Relaxed structures: P63/mmc Hf2S(10-10) on Fm-3m Ca(111)

2 cells of Hf2S(10-10) on 6 of Ca(111), with [1-210] along [1-21]; the film is strained by +1.1% and +0.6% in the plane and −0.6% along its normal. The learned potential PET-MAD placed the film on the substrate, for up to three pairs of terminations. DFT then relaxed up to 6 Å on each side of the interface, with the rest of the substrate held and the rest of the film rigid, and the same atoms of each slab alone.

The interface (24 Ca, 32 Hf and 16 S atoms), relaxed in r2SCAN+rVV10:
72
Lattice="0 6.8034 0 -11.7839 0 0 0 0 35.84" pbc="T T F"
Ca -7.857 0.012 6.532
Ca -3.929 0.012 6.532
Ca -0.001 0.012 6.532
Ca -9.821 3.413 6.532
Ca -5.893 3.413 6.532
Ca -1.965 3.413 6.532
Ca -9.818 1.136 9.674
Ca -5.89 1.136 9.674
Ca -1.962 1.136 9.674
Ca -11.782 4.538 9.674
Ca -7.854 4.538 9.674
Ca -3.926 4.538 9.674
Ca -7.79 2.352 12.686
Ca -9.881 5.786 12.695
Ca -0.014 2.263 12.897
Ca -5.895 5.63 12.899
Ca -2.037 5.548 13.016
Ca -3.885 2.132 13.055
Ca -7.916 0.273 15.716
Ca -9.673 3.649 15.661
Ca -0.311 6.775 16.11
Ca -5.439 3.539 16.27
Ca -1.733 3.432 16.664
Ca -4.081 0.142 16.781
S -9.02 5.501 17.734
S -8.915 2.057 17.768
Hf -10.696 0.401 18.913
Hf -7.16 0.393 18.891
Hf -10.76 3.797 18.85
Hf -7.255 3.792 18.878
Hf -4.805 2.109 19.606
Hf -1.356 5.487 19.575
Hf -1.313 2.061 19.685
Hf -4.847 5.439 19.688
S -3.096 0.369 20.584
S -3.057 3.777 20.608
S -8.951 0.384 20.745
S -8.989 3.785 20.733
Hf -10.746 2.083 21.678
Hf -7.181 2.091 21.657
Hf -10.761 5.485 21.654
Hf -7.195 5.479 21.676
Hf -4.823 0.384 22.549
Hf -1.335 0.38 22.547
Hf -4.821 3.783 22.564
Hf -1.332 3.787 22.562
S -3.079 2.084 23.529
S -3.079 5.486 23.529
S -8.97 2.081 23.557
S -8.97 5.482 23.557
Hf -10.712 0.379 24.537
Hf -7.228 0.381 24.532
Hf -10.712 3.781 24.537
Hf -7.228 3.783 24.532
Hf -4.844 2.082 25.437
Hf -1.313 2.081 25.437
Hf -4.844 5.484 25.437
Hf -1.313 5.483 25.437
S -3.08 0.383 26.369
S -3.08 3.785 26.369
S -8.971 0.381 26.603
S -8.971 3.783 26.603
Hf -10.85 2.08 27.337
Hf -7.092 2.086 27.335
Hf -10.85 5.482 27.337
Hf -7.092 5.487 27.335
Hf -4.773 0.387 28.295
Hf -1.39 0.382 28.297
Hf -4.773 3.789 28.295
Hf -1.39 3.784 28.297
S -3.082 2.087 29.33
S -3.082 5.489 29.33

The strained slab of P63/mmc Hf2S(10-10) alone (32 Hf and 16 S atoms), relaxed in r2SCAN+rVV10:
48
Lattice="0 6.8034 0 -11.7839 0 0 0 0 25.6" pbc="T T F"
S -8.973 2.098 6.938
S -8.973 5.5 6.938
Hf -10.643 0.398 8.032
Hf -7.302 0.398 8.032
Hf -10.643 3.799 8.032
Hf -7.302 3.799 8.032
Hf -4.952 2.099 8.982
Hf -1.208 2.099 8.983
Hf -4.952 5.5 8.982
Hf -1.208 5.501 8.983
S -3.08 0.398 9.751
S -3.08 3.8 9.751
S -8.973 0.397 9.965
S -8.973 3.798 9.965
Hf -10.726 2.097 10.94
Hf -7.218 2.098 10.938
Hf -10.726 5.499 10.94
Hf -7.218 5.499 10.938
Hf -4.807 0.398 11.811
Hf -1.353 0.398 11.812
Hf -4.807 3.799 11.811
Hf -1.353 3.799 11.812
S -8.972 2.096 12.81
S -3.081 2.099 12.782
S -8.972 5.497 12.81
S -3.081 5.501 12.782
Hf -10.714 0.394 13.79
Hf -7.229 0.396 13.785
Hf -10.714 3.796 13.79
Hf -7.229 3.798 13.785
Hf -4.845 2.097 14.69
Hf -1.314 2.096 14.69
Hf -4.845 5.499 14.69
Hf -1.314 5.498 14.69
S -3.082 0.398 15.622
S -3.082 3.8 15.622
S -8.973 0.396 15.856
S -8.973 3.798 15.856
Hf -10.852 2.095 16.59
Hf -7.094 2.101 16.589
Hf -10.852 5.497 16.59
Hf -7.094 5.502 16.589
Hf -4.774 0.402 17.548
Hf -4.774 3.804 17.548
Hf -1.392 0.397 17.55
Hf -1.392 3.799 17.55
S -3.084 2.102 18.583
S -3.084 5.504 18.583
